Relaxed structures from a DFT study of interstitial H near the interface of h-BN on monolayer MoS2

They can include metastable forms and reference structures, such as a clean host or a free molecule. Learned potentials proposed many of the starting structures, and made any amorphous part.

A periodic cell (B126HMo26N126S52, net moment 1 μB), relaxed in r2SCAN+rVV10:
331
Lattice="11.4384 0 0 0 19.8119 0 0 0 16.3476" pbc="T T T"
S 2.333 0.157 1.518
S 10.69 0.914 1.522
S 7.612 1.674 1.523
S 4.532 2.438 1.524
S 1.453 3.2 1.525
S 9.813 3.958 1.525
S 6.732 4.721 1.526
S 3.651 5.484 1.526
S 0.574 6.245 1.526
S 8.935 7.006 1.527
S 5.853 7.768 1.527
S 2.772 8.528 1.526
S 11.134 9.288 1.526
S 8.055 10.051 1.526
S 4.974 10.809 1.525
S 1.893 11.568 1.523
S 10.25 12.332 1.523
S 7.173 13.095 1.524
S 4.096 13.852 1.519
S 1.008 14.615 1.515
S 9.368 15.384 1.521
S 6.297 16.147 1.519
S 3.216 16.912 1.522
S 0.125 17.678 1.515
S 8.489 18.438 1.52
S 5.416 19.204 1.519
Mo 8.931 0.403 3.075
Mo 5.854 1.167 3.076
Mo 2.773 1.931 3.076
Mo 11.132 2.689 3.077
Mo 8.053 3.45 3.079
Mo 4.972 4.214 3.08
Mo 1.893 4.977 3.08
Mo 10.254 5.736 3.08
Mo 7.174 6.498 3.081
Mo 4.093 7.261 3.081
Mo 1.015 8.021 3.08
Mo 9.375 8.782 3.08
Mo 6.295 9.543 3.08
Mo 3.214 10.304 3.078
Mo 0.134 11.065 3.078
Mo 8.493 11.827 3.078
Mo 5.414 12.587 3.077
Mo 2.333 13.349 3.071
Mo 10.689 14.113 3.073
Mo 7.612 14.876 3.075
Mo 4.542 15.63 3.069
Mo 1.44 16.399 3.062
Mo 9.807 17.166 3.072
Mo 6.731 17.928 3.072
Mo 3.656 18.704 3.069
Mo 0.573 19.455 3.07
S 2.332 0.153 4.624
S 10.692 0.91 4.626
S 7.613 1.671 4.629
S 4.532 2.435 4.63
S 1.453 3.197 4.63
S 9.814 3.956 4.632
S 6.732 4.719 4.633
S 3.651 5.483 4.634
S 0.575 6.244 4.634
S 8.935 7.005 4.634
S 5.853 7.768 4.634
S 2.772 8.53 4.634
S 11.135 9.291 4.633
S 8.055 10.053 4.633
S 4.973 10.812 4.632
S 1.893 11.574 4.628
S 10.251 12.336 4.629
S 7.173 13.098 4.629
S 4.094 13.855 4.625
S 1.01 14.621 4.621
S 9.369 15.386 4.625
S 6.295 16.147 4.624
S 3.21 16.91 4.594
S 0.129 17.675 4.62
S 8.489 18.436 4.625
S 5.415 19.201 4.625
H 2.835 16.773 6.667
N 2.81 16.769 7.733
N 8.534 0.261 7.95
N 1.183 8.282 7.938
B 1.455 9.695 7.938
N 2.817 10.169 7.945
N 0.366 10.641 7.949
N 6.895 18.185 7.948
B 7.173 19.606 7.948
B 4.726 0.279 7.975
N 6.085 0.737 7.963
B 2.271 0.751 7.985
N 3.633 1.209 7.978
B 11.257 1.21 7.965
N 1.181 1.68 7.967
B 8.807 1.68 7.969
N 10.169 2.149 7.97
B 6.359 2.156 7.987
B 3.908 2.63 7.977
N 7.72 2.622 8
B 1.454 3.1 7.958
N 5.269 3.095 8.004
N 2.817 3.567 7.968
B 10.441 3.568 7.984
N 0.365 4.038 7.966
B 7.992 4.039 8.034
B 5.542 4.512 8.031
N 9.353 4.509 8.029
B 3.091 4.984 7.978
B 0.638 5.454 7.966
N 4.452 5.452 8.02
N 2 5.924 7.961
B 9.625 5.924 8.026
N 10.986 6.396 7.989
B 4.725 6.866 8.017
B 2.273 7.338 7.954
N 3.635 7.809 7.976
B 11.259 7.809 7.966
B 8.808 8.279 8.016
B 6.358 8.749 8.015
N 10.169 8.752 7.98
B 3.907 9.222 7.965
N 7.719 9.222 8.011
N 5.268 9.693 7.984
B 10.441 10.165 7.96
B 7.991 10.633 7.974
B 5.542 11.104 7.97
N 9.352 11.109 7.965
B 3.09 11.579 7.97
N 6.902 11.579 7.965
B 0.635 12.051 7.981
N 4.451 12.052 7.981
N 2 12.529 7.996
B 9.622 12.52 7.977
B 7.176 12.989 7.965
N 10.985 12.996 8.009
B 4.731 13.455 8
N 8.535 13.466 7.975
B 2.268 13.931 8.024
N 6.085 13.938 7.984
N 3.635 14.41 8.028
B 11.245 14.403 8.041
B 8.805 14.877 7.993
B 6.366 15.345 7.986
N 10.166 15.353 8.034
B 3.948 15.786 7.976
N 7.718 15.825 7.981
B 1.395 16.278 7.997
N 5.267 16.296 7.991
B 10.425 16.766 8.03
N 0.359 17.24 8.04
B 7.987 17.24 7.969
B 5.543 17.717 7.965
N 9.347 17.712 7.99
B 3.096 18.247 7.964
B 0.628 18.663 8.004
N 4.448 18.663 7.98
N 1.997 19.134 8.007
B 9.62 19.13 7.968
N 10.986 19.599 7.98
N 6.903 4.98 8.066
B 7.175 6.395 8.063
N 8.536 6.866 8.056
N 6.086 7.336 8.051
N 1.177 14.883 8.055
N 4.719 0.262 11.246
N 2.267 0.734 11.245
N 4.719 13.47 11.248
N 2.268 13.941 11.239
B 3.63 14.411 11.242
N 11.255 14.413 11.247
B 1.178 14.883 11.242
N 6.353 15.357 11.248
N 3.902 15.829 11.22
N 1.451 16.3 11.22
B 5.266 16.3 11.242
B 2.812 16.772 11.235
N 10.438 16.772 11.246
B 0.36 17.245 11.241
N 5.536 17.715 11.239
N 3.085 18.187 11.218
N 0.634 18.659 11.237
B 4.448 18.661 11.241
B 1.994 19.133 11.239
B 8.532 0.264 11.259
B 6.081 0.735 11.257
B 3.629 1.207 11.252
N 11.255 1.205 11.253
B 1.177 1.679 11.255
N 8.804 1.677 11.258
N 6.352 2.148 11.258
B 10.165 2.15 11.259
N 3.901 2.62 11.255
B 7.714 2.622 11.261
N 1.45 3.092 11.256
B 5.263 3.093 11.259
B 2.812 3.565 11.259
N 10.438 3.564 11.258
B 0.36 4.036 11.259
N 7.986 4.035 11.259
N 5.535 4.507 11.258
B 9.348 4.508 11.26
N 3.084 4.979 11.258
B 6.897 4.979 11.26
N 0.633 5.45 11.258
B 4.445 5.451 11.26
B 1.994 5.922 11.259
N 9.62 5.922 11.258
N 7.169 6.394 11.259
B 10.982 6.394 11.26
N 4.718 6.866 11.259
B 8.531 6.866 11.26
N 2.267 7.337 11.259
B 6.08 7.337 11.26
B 3.628 7.808 11.26
N 11.254 7.809 11.259
B 1.177 8.28 11.26
N 8.803 8.281 11.26
N 6.352 8.753 11.26
B 10.165 8.752 11.261
N 3.901 9.224 11.259
B 7.714 9.223 11.262
N 1.45 9.696 11.259
B 5.263 9.695 11.262
B 2.812 10.166 11.26
N 10.437 10.168 11.26
B 0.36 10.638 11.261
N 7.986 10.64 11.261
N 5.535 11.111 11.26
B 9.348 11.11 11.263
N 3.084 11.582 11.255
B 6.897 11.582 11.263
N 0.633 12.054 11.255
B 4.446 12.052 11.258
B 1.995 12.524 11.254
N 9.621 12.527 11.26
N 7.17 12.998 11.259
B 10.982 12.996 11.258
B 8.531 13.469 11.262
B 6.081 13.94 11.256
N 8.804 14.885 11.257
B 10.165 15.356 11.255
B 7.715 15.829 11.258
N 7.987 17.244 11.255
B 9.348 17.717 11.256
B 6.899 18.188 11.255
N 9.621 19.131 11.253
N 7.17 19.602 11.255
B 10.982 19.604 11.252
N 6.896 4.979 14.448
N 1.177 14.885 14.434
B 1.449 16.299 14.437
N 2.81 16.772 14.437
N 0.36 17.243 14.447
B 4.717 0.262 14.547
B 2.266 0.733 14.534
N 3.628 1.205 14.543
B 11.253 1.205 14.545
N 1.177 1.676 14.549
B 8.802 1.678 14.544
N 10.164 2.149 14.541
B 6.352 2.15 14.532
B 3.901 2.621 14.54
N 7.713 2.622 14.514
N 5.263 3.093 14.512
N 2.812 3.564 14.547
B 10.436 3.565 14.528
N 0.359 4.036 14.546
B 7.985 4.037 14.48
B 5.535 4.508 14.483
N 9.347 4.508 14.484
B 3.084 4.979 14.536
B 0.632 5.451 14.547
N 4.446 5.45 14.493
B 9.618 5.923 14.488
B 7.168 6.394 14.452
N 10.98 6.394 14.525
B 4.718 6.865 14.498
N 8.529 6.866 14.458
N 6.079 7.337 14.463
N 3.629 7.808 14.538
B 11.253 7.809 14.549
B 8.802 8.28 14.5
B 6.351 8.751 14.501
N 10.163 8.752 14.536
N 7.712 9.223 14.505
N 5.262 9.695 14.533
B 7.985 10.638 14.544
B 3.083 11.583 14.546
B 0.632 12.055 14.533
N 4.445 12.055 14.542
N 1.994 12.528 14.512
B 9.62 12.526 14.543
N 10.982 12.999 14.511
B 4.716 13.47 14.524
N 8.531 13.47 14.546
B 2.266 13.942 14.472
N 6.078 13.942 14.541
N 3.627 14.414 14.472
B 11.254 14.413 14.476
B 8.803 14.884 14.531
B 6.351 15.357 14.538
N 10.165 15.356 14.484
B 3.899 15.829 14.474
N 7.713 15.828 14.543
N 5.261 16.3 14.51
B 10.437 16.771 14.487
B 5.533 17.715 14.536
N 9.348 17.714 14.528
B 3.082 18.186 14.484
B 0.632 18.657 14.488
N 4.444 18.658 14.52
N 1.993 19.129 14.49
B 9.62 19.13 14.544
N 10.981 19.601 14.524
N 8.53 0.262 14.564
N 6.079 0.734 14.559
B 1.449 3.093 14.557
N 1.994 5.922 14.552
B 2.267 7.337 14.56
N 1.176 8.281 14.576
B 3.901 9.223 14.552
B 1.449 9.696 14.577
N 2.811 10.168 14.57
B 10.436 10.167 14.557
N 0.36 10.64 14.567
B 5.534 11.11 14.551
N 9.347 11.111 14.552
N 6.896 11.582 14.555
B 7.168 12.998 14.558
B 7.986 17.243 14.552
N 6.895 18.186 14.565
B 7.168 19.602 14.569

A periodic cell (B126HMo26N126S52, net moment 1 μB), relaxed in r2SCAN+rVV10:
331
Lattice="11.4384 0 0 0 19.8119 0 0 0 16.3476" pbc="T T T"
S 2.479 0.06 1.518
S 10.833 0.822 1.519
S 7.753 1.578 1.522
S 4.674 2.342 1.524
S 1.595 3.105 1.525
S 9.954 3.865 1.525
S 6.874 4.625 1.526
S 3.792 5.388 1.527
S 0.715 6.15 1.527
S 9.076 6.91 1.527
S 5.995 7.672 1.528
S 2.913 8.433 1.527
S 11.275 9.193 1.526
S 8.196 9.955 1.526
S 5.115 10.716 1.526
S 2.036 11.473 1.524
S 10.393 12.235 1.522
S 7.312 12.999 1.524
S 4.237 13.759 1.522
S 1.157 14.517 1.516
S 9.507 15.284 1.516
S 6.434 16.05 1.52
S 3.363 16.813 1.515
S 0.275 17.58 1.521
S 8.627 18.343 1.516
S 5.555 19.105 1.519
Mo 9.073 0.307 3.072
Mo 5.995 1.069 3.075
Mo 2.916 1.834 3.076
Mo 11.274 2.596 3.077
Mo 8.194 3.355 3.078
Mo 5.114 4.118 3.079
Mo 2.034 4.881 3.08
Mo 10.395 5.642 3.08
Mo 7.316 6.403 3.081
Mo 4.234 7.165 3.081
Mo 1.155 7.926 3.081
Mo 9.517 8.688 3.081
Mo 6.436 9.449 3.081
Mo 3.356 10.209 3.08
Mo 0.276 10.97 3.078
Mo 8.635 11.732 3.077
Mo 5.555 12.493 3.078
Mo 2.477 13.252 3.075
Mo 10.833 14.017 3.07
Mo 7.752 14.78 3.073
Mo 4.677 15.541 3.072
Mo 1.605 16.296 3.063
Mo 9.94 17.065 3.065
Mo 6.871 17.832 3.071
Mo 3.796 18.595 3.07
Mo 0.719 19.37 3.069
S 2.479 0.056 4.624
S 10.832 0.818 4.625
S 7.754 1.574 4.627
S 4.675 2.338 4.63
S 1.595 3.102 4.63
S 9.954 3.862 4.631
S 6.875 4.622 4.633
S 3.793 5.386 4.634
S 0.715 6.149 4.634
S 9.077 6.91 4.634
S 5.995 7.673 4.635
S 2.913 8.434 4.635
S 11.275 9.196 4.634
S 8.197 9.958 4.633
S 5.115 10.718 4.633
S 2.035 11.477 4.631
S 10.394 12.242 4.628
S 7.314 13.003 4.629
S 4.236 13.763 4.627
S 1.155 14.523 4.622
S 9.509 15.288 4.622
S 6.433 16.052 4.625
S 3.359 16.814 4.62
S 0.275 17.574 4.593
S 8.629 18.34 4.621
S 5.553 19.102 4.624
H 0.32 17.292 6.673
N 0.318 17.272 7.741
N 6.037 0.765 7.946
N 1.137 8.313 7.943
B 1.41 9.726 7.941
N 0.32 10.673 7.943
B 7.123 19.634 7.946
B 4.676 0.297 7.957
N 8.49 0.291 7.954
B 2.23 0.782 7.987
N 3.588 1.24 7.971
B 11.212 1.256 7.981
N 1.136 1.712 7.975
B 8.76 1.714 7.966
B 6.311 2.184 7.974
N 10.122 2.184 7.972
B 3.863 2.66 7.978
N 7.673 2.653 7.987
B 1.411 3.134 7.962
N 5.224 3.126 8.001
N 2.773 3.598 7.977
B 10.396 3.604 7.973
N 0.32 4.071 7.96
B 7.945 4.072 8.018
B 5.497 4.543 8.035
N 9.306 4.542 8.007
B 3.046 5.015 7.993
B 0.593 5.488 7.962
N 4.407 5.483 8.039
N 1.956 5.955 7.973
B 9.579 5.958 8.006
N 10.941 6.428 7.972
B 4.679 6.898 8.039
N 8.49 6.899 8.041
B 2.228 7.37 7.97
N 3.59 7.84 8.004
B 11.214 7.842 7.956
B 8.762 8.313 8.006
B 6.312 8.782 8.027
N 10.123 8.786 7.965
B 3.862 9.253 7.983
N 7.673 9.255 8.012
N 5.223 9.725 8
N 2.772 10.197 7.955
B 10.396 10.198 7.951
B 7.945 10.668 7.974
B 5.494 11.137 7.97
N 9.307 11.144 7.962
B 3.046 11.608 7.968
N 6.855 11.612 7.965
B 0.594 12.082 7.976
N 4.405 12.083 7.968
N 1.955 12.556 7.995
B 9.577 12.554 7.977
B 7.125 13.023 7.963
N 10.942 13.032 7.998
B 4.678 13.493 7.978
N 8.488 13.499 7.985
B 2.235 13.959 8.029
N 6.037 13.97 7.967
N 3.588 14.442 8.018
B 11.211 14.435 8.026
B 8.748 14.906 8.006
B 6.307 15.381 7.975
N 10.119 15.386 8.034
B 3.869 15.849 8.019
N 7.669 15.857 7.989
B 1.452 16.29 7.998
N 5.219 16.329 7.989
N 2.77 16.8 8.033
B 10.337 16.781 7.98
B 7.928 17.27 7.984
B 5.489 17.744 7.967
N 9.3 17.744 7.997
B 3.046 18.221 8
N 6.849 18.217 7.957
N 4.398 18.689 7.969
B 0.601 18.75 7.976
N 1.952 19.166 8.009
B 9.57 19.167 7.975
N 10.939 19.637 7.996
N 6.857 5.012 8.06
B 7.129 6.427 8.06
N 6.04 7.369 8.066
N 1.138 14.913 8.051
N 2.225 0.762 11.244
N 11.212 1.234 11.243
N 2.225 13.97 11.247
N 11.213 14.442 11.238
B 1.136 14.911 11.241
N 8.762 14.914 11.246
B 10.123 15.383 11.24
N 3.86 15.857 11.247
N 1.408 16.329 11.219
B 2.772 16.801 11.241
N 10.396 16.801 11.217
B 0.319 17.273 11.233
N 7.945 17.273 11.245
B 9.305 17.745 11.239
N 3.043 18.216 11.237
N 0.591 18.687 11.215
B 1.955 19.161 11.238
N 9.579 19.159 11.236
B 10.939 19.633 11.238
N 4.676 0.291 11.253
B 8.488 0.293 11.252
B 6.038 0.764 11.258
B 3.588 1.236 11.255
B 1.136 1.708 11.251
N 8.761 1.706 11.252
N 6.31 2.178 11.257
B 10.123 2.179 11.254
N 3.859 2.649 11.256
B 7.671 2.651 11.258
N 1.408 3.121 11.254
B 5.221 3.122 11.259
B 2.77 3.594 11.258
N 10.395 3.592 11.256
B 0.318 4.065 11.258
N 7.944 4.064 11.257
N 5.493 4.536 11.258
B 9.305 4.537 11.259
N 3.041 5.007 11.258
B 6.854 5.008 11.259
N 0.59 5.479 11.258
B 4.403 5.48 11.26
B 1.952 5.951 11.26
N 9.578 5.951 11.258
N 7.127 6.423 11.259
B 10.939 6.423 11.26
N 4.675 6.894 11.259
B 8.488 6.894 11.26
N 2.224 7.366 11.259
B 6.037 7.366 11.261
B 3.586 7.837 11.261
N 11.212 7.838 11.259
B 1.135 8.309 11.261
N 8.761 8.31 11.26
N 6.31 8.781 11.261
B 10.122 8.78 11.261
N 3.859 9.253 11.261
B 7.671 9.252 11.262
N 1.408 9.725 11.26
B 5.221 9.724 11.263
B 2.77 10.195 11.262
N 10.395 10.196 11.26
B 0.318 10.666 11.261
N 7.944 10.668 11.261
N 5.493 11.14 11.262
B 9.306 11.138 11.261
N 3.042 11.611 11.26
B 6.855 11.61 11.263
N 0.591 12.083 11.255
B 4.404 12.082 11.263
B 1.953 12.553 11.258
N 9.578 12.555 11.255
N 7.127 13.027 11.26
B 10.94 13.024 11.254
N 4.676 13.499 11.259
B 8.489 13.497 11.258
B 6.038 13.969 11.262
B 3.588 14.441 11.255
N 6.311 15.386 11.256
B 7.672 15.857 11.253
B 5.222 16.329 11.257
N 5.494 17.744 11.253
B 6.855 18.217 11.255
B 4.406 18.689 11.253
N 7.128 19.631 11.252
N 6.037 7.365 14.45
N 1.135 14.913 14.44
B 1.407 16.327 14.438
N 0.318 17.271 14.427
B 2.224 0.761 14.532
N 3.586 1.233 14.546
B 11.211 1.232 14.537
N 1.135 1.704 14.543
B 8.76 1.705 14.545
B 6.31 2.178 14.537
N 10.122 2.176 14.544
B 3.859 2.649 14.536
N 7.671 2.649 14.523
N 5.221 3.121 14.51
N 2.77 3.592 14.537
B 10.394 3.593 14.542
B 7.943 4.065 14.494
B 5.493 4.536 14.477
N 9.305 4.536 14.506
B 3.043 5.007 14.52
N 6.854 5.007 14.452
N 4.404 5.478 14.473
N 1.953 5.95 14.541
B 9.577 5.951 14.509
B 7.126 6.422 14.454
N 10.938 6.422 14.542
B 4.676 6.893 14.476
N 8.487 6.894 14.474
B 2.225 7.365 14.546
N 3.587 7.836 14.513
B 8.759 8.308 14.51
B 6.309 8.779 14.491
B 3.859 9.251 14.535
N 7.67 9.251 14.505
N 5.22 9.723 14.518
B 7.943 10.666 14.543
B 5.492 11.138 14.548
B 0.591 12.083 14.54
N 1.952 12.555 14.526
B 9.578 12.554 14.538
N 10.94 13.027 14.509
B 4.675 13.498 14.543
N 8.489 13.498 14.535
B 2.224 13.97 14.49
N 3.585 14.442 14.501
B 11.212 14.441 14.468
B 8.762 14.912 14.512
B 6.309 15.384 14.546
N 10.123 15.384 14.459
B 3.857 15.856 14.499
N 7.672 15.855 14.53
N 5.219 16.328 14.532
N 2.768 16.799 14.457
B 10.395 16.799 14.459
B 7.944 17.27 14.533
B 5.491 17.742 14.549
N 9.306 17.741 14.494
B 3.04 18.214 14.496
B 0.59 18.685 14.473
N 4.401 18.686 14.537
N 1.951 19.157 14.488
B 9.578 19.157 14.519
N 10.939 19.628 14.5
B 4.675 0.29 14.555
N 8.489 0.289 14.551
N 6.037 0.762 14.565
B 1.408 3.12 14.554
N 0.318 4.063 14.554
B 0.59 5.479 14.553
B 11.211 7.837 14.56
N 1.135 8.308 14.574
N 10.121 8.78 14.551
B 1.408 9.723 14.577
N 2.77 10.195 14.564
B 10.394 10.195 14.565
N 0.318 10.668 14.574
N 9.305 11.139 14.554
B 3.041 11.611 14.553
N 6.854 11.61 14.553
N 4.403 12.083 14.552
B 7.127 13.025 14.557
N 6.037 13.969 14.553
N 6.854 18.214 14.561
B 7.126 19.63 14.565

A periodic cell (B126HMo26N126S52, charge -1), relaxed in r2SCAN+rVV10:
331
Lattice="11.4384 0 0 0 19.8119 0 0 0 16.3476" pbc="T T T"
S 7.663 0.628 1.517
S 4.585 1.392 1.518
S 1.503 2.153 1.519
S 9.861 2.91 1.52
S 6.781 3.672 1.521
S 3.701 4.435 1.522
S 0.623 5.195 1.523
S 8.982 5.955 1.524
S 5.9 6.718 1.524
S 2.821 7.479 1.524
S 11.184 8.239 1.524
S 8.103 9.002 1.525
S 5.022 9.762 1.525
S 1.943 10.522 1.523
S 10.302 11.284 1.524
S 7.223 12.046 1.524
S 4.145 12.804 1.52
S 1.059 13.565 1.517
S 9.419 14.333 1.52
S 6.347 15.094 1.518
S 3.264 15.858 1.523
S 0.175 16.626 1.513
S 8.54 17.388 1.516
S 5.47 18.154 1.513
S 2.381 18.921 1.512
S 10.738 19.679 1.516
Mo 5.905 0.121 3.067
Mo 2.825 0.884 3.067
Mo 11.181 1.643 3.068
Mo 8.103 2.403 3.07
Mo 5.023 3.166 3.071
Mo 1.944 3.928 3.072
Mo 10.302 4.686 3.073
Mo 7.223 5.448 3.074
Mo 4.141 6.211 3.075
Mo 1.065 6.971 3.075
Mo 9.424 7.732 3.076
Mo 6.344 8.495 3.076
Mo 3.262 9.255 3.075
Mo 0.186 10.017 3.075
Mo 8.544 10.778 3.075
Mo 5.464 11.539 3.074
Mo 2.383 12.301 3.07
Mo 10.741 13.064 3.071
Mo 7.664 13.826 3.072
Mo 4.594 14.579 3.068
Mo 1.487 15.349 3.061
Mo 9.858 16.117 3.067
Mo 6.783 16.879 3.065
Mo 3.708 17.658 3.059
Mo 0.621 18.407 3.062
Mo 8.982 19.169 3.066
S 7.663 0.624 4.618
S 4.584 1.388 4.618
S 1.503 2.149 4.619
S 9.862 2.906 4.621
S 6.781 3.668 4.623
S 3.701 4.432 4.623
S 0.623 5.192 4.624
S 8.983 5.952 4.626
S 5.9 6.716 4.626
S 2.821 7.479 4.626
S 11.184 8.24 4.626
S 8.104 9.002 4.627
S 5.021 9.763 4.626
S 1.944 10.526 4.623
S 10.303 11.288 4.623
S 7.224 12.049 4.623
S 4.143 12.806 4.621
S 1.06 13.571 4.617
S 9.421 14.337 4.618
S 6.348 15.099 4.617
S 3.259 15.866 4.586
S 0.176 16.628 4.612
S 8.539 17.389 4.615
S 5.467 18.153 4.612
S 2.381 18.918 4.612
S 10.74 19.675 4.615
H 3.083 16.121 6.636
N 3.07 16.146 7.712
N 6.342 0.109 7.949
B 9.066 1.053 7.934
B 6.617 1.529 7.942
N 10.429 1.521 7.948
N 7.979 1.995 7.944
B 1.713 2.472 7.949
N 3.075 2.939 7.948
N 0.624 3.411 7.949
B 3.349 4.357 7.948
N 2.259 5.298 7.948
B 1.713 9.068 7.94
N 3.076 9.541 7.942
N 0.623 10.013 7.947
B 3.349 10.951 7.941
B 0.893 11.424 7.943
N 2.258 11.902 7.943
B 4.206 15.162 7.948
B 7.431 18.979 7.937
N 8.793 19.445 7.936
B 2.529 0.123 8.003
B 0.078 0.582 7.969
N 3.891 0.582 7.987
N 1.44 1.052 7.984
B 4.166 2.002 7.955
N 5.527 2.468 7.956
B 10.7 2.94 7.953
B 8.251 3.413 7.978
B 5.801 3.885 7.979
N 9.612 3.882 7.988
N 7.162 4.354 8.014
B 0.896 4.828 7.952
N 4.711 4.826 7.983
B 9.884 5.298 8.011
B 7.435 5.769 8.044
N 11.245 5.769 7.991
B 4.984 6.24 8.002
B 2.532 6.712 7.952
B 0.079 7.183 7.983
N 3.894 7.183 7.98
N 1.441 7.655 7.955
B 9.067 7.653 8.047
B 6.617 8.123 8.041
N 10.428 8.126 8.018
B 4.166 8.595 7.972
N 5.527 9.066 8.01
B 10.699 9.538 7.98
B 8.249 10.006 8.009
B 5.801 10.476 7.982
N 9.61 10.481 7.989
N 7.16 10.952 7.99
N 4.71 11.424 7.963
B 9.88 11.892 7.962
B 7.434 12.362 7.96
N 11.243 12.369 7.965
B 4.99 12.828 7.967
N 8.793 12.839 7.958
B 2.527 13.305 7.963
N 6.343 13.311 7.965
B 0.065 13.777 7.986
N 3.894 13.784 7.98
N 1.436 14.257 7.996
B 9.063 14.251 7.96
B 6.624 14.719 7.965
N 10.425 14.727 7.994
N 7.976 15.199 7.962
B 1.655 15.654 7.966
N 5.526 15.671 7.982
B 10.684 16.14 8.007
N 0.618 16.614 8.032
B 8.246 16.614 7.957
B 5.802 17.092 7.964
N 9.606 17.086 7.985
B 3.354 17.619 7.961
N 7.154 17.559 7.951
B 0.888 18.037 8.015
N 4.706 18.036 7.991
N 2.256 18.507 8.029
B 9.88 18.503 7.966
N 11.245 18.972 7.994
B 4.984 19.464 7.978
N 8.795 6.239 8.06
N 6.345 6.71 8.053
N 7.977 8.595 8.057
N 2.527 0.112 11.232
B 6.34 0.113 11.244
N 0.075 0.584 11.241
B 3.888 0.585 11.24
B 1.437 1.057 11.243
N 9.063 1.055 11.247
N 6.612 1.527 11.247
B 10.424 1.528 11.248
N 4.16 1.998 11.245
N 1.709 2.47 11.246
B 5.522 2.471 11.249
B 3.071 2.943 11.249
N 10.697 2.942 11.249
N 3.343 4.357 11.25
N 3.343 10.961 11.248
N 0.893 11.433 11.248
B 4.705 11.431 11.25
B 2.254 11.902 11.246
B 11.241 12.375 11.249
N 4.978 12.848 11.238
N 2.527 13.319 11.229
B 6.34 13.319 11.246
N 0.076 13.791 11.237
B 3.889 13.789 11.231
B 1.437 14.261 11.231
N 9.063 14.264 11.246
N 6.612 14.735 11.237
B 10.424 14.735 11.244
N 4.161 15.207 11.208
B 7.974 15.207 11.246
N 1.71 15.678 11.208
B 5.525 15.678 11.23
B 3.072 16.15 11.223
N 10.697 16.15 11.234
B 0.619 16.623 11.229
N 8.246 16.622 11.242
N 5.795 17.093 11.226
B 9.608 17.095 11.244
N 3.344 17.565 11.207
B 7.158 17.566 11.242
N 0.893 18.037 11.224
B 4.707 18.038 11.228
B 2.254 18.511 11.227
N 9.88 18.509 11.241
N 7.429 18.98 11.242
B 11.241 18.982 11.24
N 4.978 19.452 11.233
B 8.791 19.454 11.247
B 7.973 2 11.25
B 0.62 3.414 11.251
N 8.245 3.413 11.25
N 5.794 3.885 11.25
B 9.607 3.886 11.252
B 7.156 4.357 11.252
N 0.892 4.828 11.251
B 4.705 4.829 11.252
B 2.253 5.3 11.252
N 9.88 5.3 11.252
N 7.428 5.772 11.252
B 11.241 5.772 11.253
N 4.977 6.244 11.252
B 8.79 6.244 11.254
N 2.526 6.715 11.252
B 6.339 6.715 11.254
N 0.075 7.187 11.253
B 3.888 7.186 11.254
B 1.436 7.658 11.254
N 9.062 7.659 11.254
N 6.611 8.131 11.254
B 10.424 8.13 11.255
N 4.16 8.602 11.253
B 7.973 8.602 11.256
N 1.709 9.074 11.252
B 5.522 9.073 11.255
B 3.071 9.544 11.253
N 10.697 9.546 11.254
B 0.62 10.016 11.254
N 8.246 10.018 11.255
N 5.794 10.489 11.252
B 9.607 10.488 11.256
B 7.156 10.96 11.255
N 9.88 11.905 11.252
N 7.429 12.377 11.25
B 8.791 12.847 11.253
N 8.789 6.246 14.441
N 6.339 6.717 14.449
N 7.972 8.604 14.448
B 1.708 15.68 14.441
N 3.07 16.152 14.419
N 0.619 16.623 14.43
B 3.342 17.567 14.439
B 0.891 18.038 14.447
N 2.252 18.509 14.428
B 2.525 0.112 14.485
N 6.337 0.113 14.546
B 0.074 0.584 14.518
N 3.886 0.584 14.504
N 1.436 1.055 14.508
N 10.424 1.528 14.542
B 4.159 2 14.54
B 1.708 2.471 14.545
N 5.521 2.472 14.54
N 3.07 2.943 14.547
B 10.695 2.944 14.541
N 0.619 3.416 14.546
B 8.245 3.417 14.52
B 5.795 3.888 14.519
N 9.606 3.888 14.509
B 3.343 4.359 14.548
N 7.156 4.36 14.484
B 0.891 4.831 14.545
N 4.705 4.831 14.514
N 2.253 5.302 14.55
B 9.878 5.303 14.489
B 7.428 5.774 14.457
N 11.239 5.775 14.508
B 4.978 6.246 14.499
B 2.526 6.717 14.548
B 0.073 7.189 14.519
N 3.888 7.188 14.522
N 1.435 7.661 14.546
B 9.061 7.661 14.458
B 6.611 8.131 14.464
N 10.422 8.133 14.486
B 4.16 8.603 14.532
N 5.522 9.075 14.495
B 10.694 9.547 14.524
B 8.244 10.018 14.497
B 5.794 10.489 14.525
N 9.605 10.49 14.515
N 7.155 10.961 14.516
N 4.704 11.434 14.544
B 9.878 11.905 14.544
B 7.427 12.377 14.546
N 11.24 12.378 14.539
B 4.976 12.85 14.537
N 8.789 12.849 14.546
B 2.525 13.322 14.512
N 6.338 13.322 14.541
B 0.075 13.793 14.512
N 3.887 13.794 14.498
N 1.437 14.265 14.472
B 9.062 14.264 14.543
B 6.61 14.737 14.536
N 10.424 14.737 14.505
B 4.159 15.209 14.474
N 7.972 15.208 14.539
N 5.52 15.681 14.492
B 10.697 16.151 14.486
B 8.245 16.623 14.536
B 5.792 17.095 14.503
N 9.607 17.094 14.508
N 7.154 17.566 14.532
N 4.703 18.038 14.467
B 9.879 18.509 14.521
N 11.241 18.98 14.482
B 4.975 19.453 14.512
B 9.062 1.057 14.557
B 6.61 1.529 14.554
N 7.973 2.001 14.551
B 1.708 9.075 14.563
N 3.07 9.547 14.561
N 0.618 10.019 14.556
B 3.343 10.962 14.56
B 0.891 11.434 14.557
N 2.253 11.907 14.55
B 7.427 18.982 14.552
N 8.79 19.453 14.552
